Relaxed structures: Pbca ZnAs(010) on Fd-3m Si(110)

1 cell of ZnAs(010) on 2 of Si(110), with [100] along [001]; the film is strained by +2.0% and −4.1% in the plane and +1.1% along its normal. The learned potential PET-MAD placed the film on the substrate, for up to three pairs of terminations. DFT then relaxed up to 6 Å on each side of the interface, with the rest of the substrate held and the rest of the film rigid, and the same atoms of each slab alone.

The interface (28 As, 4 H, 48 Si and 28 Zn atoms), relaxed in r2SCAN+rVV10:
108
Lattice="0 5.431 0 -7.6806 0 0 0 0 61.44" pbc="T T F"
H -7.673 2.223 6.845
H -3.832 2.223 6.845
H -5.749 4.58 6.845
H -1.909 4.58 6.845
Si -5.753 0.02 8.061
Si -1.913 0.02 8.061
Si -7.672 1.355 8.062
Si -3.832 1.355 8.062
Si -7.675 2.723 9.961
Si -3.835 2.723 9.961
Si -5.754 4.077 9.96
Si -1.914 4.077 9.96
Si -5.758 0.004 11.875
Si -1.918 0.004 11.875
Si -7.677 1.359 11.874
Si -3.836 1.359 11.874
Si -3.84 2.716 13.788
Si 0 2.716 13.788
Si -5.76 4.073 13.788
Si -1.92 4.073 13.788
Si -5.76 0 15.708
Si -1.92 0 15.708
Si -3.84 1.358 15.708
Si 0 1.358 15.708
Si -3.84 2.716 17.629
Si 0 2.716 17.629
Si -5.76 4.073 17.629
Si -1.92 4.073 17.629
Si -5.76 0 19.549
Si -1.92 0 19.549
Si -3.84 1.358 19.549
Si 0 1.358 19.549
Si -3.84 2.716 21.469
Si 0 2.716 21.469
Si -5.76 4.073 21.469
Si -1.92 4.073 21.469
Si -5.76 0 23.389
Si -1.92 0 23.389
Si -3.84 1.358 23.389
Si 0 1.358 23.389
Si -3.829 2.736 25.279
Si -0.004 2.696 25.343
Si -5.771 4.072 25.303
Si -1.902 4.071 25.32
Si -5.741 0.05 27.177
Si -3.802 1.356 27.152
Si -0.022 1.333 27.293
Si -1.927 5.402 27.27
Si -5.697 4.099 29.02
Si -3.895 2.621 29.079
Si -7.638 2.808 29.145
Si -1.996 4.015 29.188
Zn -4.007 1.384 31.064
Zn -5.581 4.356 31.32
As -2.155 5.09 31.409
As -7.566 2.44 31.542
As -5.969 0.981 32.593
As -3.636 3.578 32.607
Zn -1.92 1.81 32.805
Zn -0.053 4.6 32.799
Zn -5.697 1.911 34.844
Zn -3.871 4.594 34.817
As -2.078 0.927 35.096
As -7.507 3.666 35.095
As -3.647 2.419 36.175
As -5.917 5.145 36.17
Zn -0.055 1.476 36.469
Zn -1.844 4.208 36.468
Zn -3.895 1.474 38.439
Zn -5.686 4.21 38.439
As -7.49 2.422 38.733
As -2.079 5.143 38.737
As -5.919 0.941 39.825
As -3.65 3.643 39.815
Zn -1.836 1.88 40.108
Zn -0.037 4.583 40.115
Zn -5.674 1.883 42.091
Zn -3.877 4.583 42.084
As -2.076 0.939 42.374
As -7.487 3.644 42.385
As -3.647 2.419 43.466
As -5.917 5.145 43.461
Zn -0.055 1.476 43.76
Zn -1.844 4.208 43.759
Zn -3.895 1.474 45.73
Zn -5.686 4.21 45.73
As -7.49 2.422 46.024
As -2.079 5.143 46.028
As -5.919 0.941 47.116
As -3.65 3.643 47.106
Zn -1.836 1.88 47.399
Zn -0.037 4.583 47.406
Zn -5.674 1.883 49.382
Zn -3.877 4.583 49.375
As -2.076 0.939 49.665
As -7.487 3.644 49.676
As -3.66 2.428 50.731
As -5.895 5.141 50.727
Zn -0.025 1.486 51.026
Zn -1.853 4.214 51.026
Zn -4.171 1.632 53.01
Zn -5.385 4.356 53.009
As -7.285 2.433 53.268
As -2.271 5.144 53.27
Zn -1.873 2.104 53.979
Zn -0.003 4.817 53.987
As -5.928 0.926 54.645
As -3.631 3.638 54.64

The strained slab of Pbca ZnAs(010) alone (28 As and 28 Zn atoms), relaxed in r2SCAN+rVV10:
56
Lattice="0 5.431 0 -7.6806 0 0 0 0 38.4" pbc="T T F"
As -7.439 2.428 7.465
As -2.097 5.142 7.464
Zn -3.844 1.272 8.091
Zn -5.697 3.992 8.094
As -6.101 0.912 8.839
As -3.438 3.624 8.834
Zn -1.527 1.7 9.08
Zn -0.331 4.414 9.088
Zn -5.685 1.859 11.091
Zn -3.857 4.562 11.087
As -2.056 0.919 11.38
As -7.487 3.636 11.389
As -5.903 5.129 12.448
As -3.633 2.403 12.453
Zn -0.041 1.461 12.747
Zn -1.83 4.192 12.746
Zn -3.881 1.458 14.717
Zn -5.672 4.194 14.716
As -7.475 2.406 15.011
As -2.065 5.128 15.014
As -5.904 0.926 16.102
As -3.636 3.628 16.093
Zn -1.821 1.864 16.386
Zn -0.022 4.568 16.393
Zn -5.659 1.868 18.369
Zn -3.862 4.567 18.361
As -2.062 0.923 18.652
As -7.472 3.628 18.663
As -3.633 2.403 19.744
As -5.903 5.129 19.739
Zn -0.041 1.461 20.038
Zn -1.83 4.192 20.037
Zn -3.881 1.458 22.008
Zn -5.672 4.194 22.008
As -7.475 2.406 22.302
As -2.065 5.128 22.305
As -5.904 0.926 23.393
As -3.636 3.628 23.384
Zn -1.821 1.864 23.677
Zn -0.022 4.568 23.684
Zn -5.659 1.868 25.66
Zn -3.862 4.567 25.652
As -2.062 0.923 25.943
As -7.472 3.628 25.954
As -3.646 2.412 27.009
As -5.881 5.125 27.005
Zn -0.011 1.47 27.304
Zn -1.838 4.198 27.304
Zn -4.157 1.617 29.287
Zn -5.371 4.34 29.287
As -7.271 2.417 29.545
As -2.257 5.129 29.548
Zn -1.858 2.088 30.257
Zn -7.669 4.801 30.265
As -5.914 0.91 30.923
As -3.617 3.622 30.918
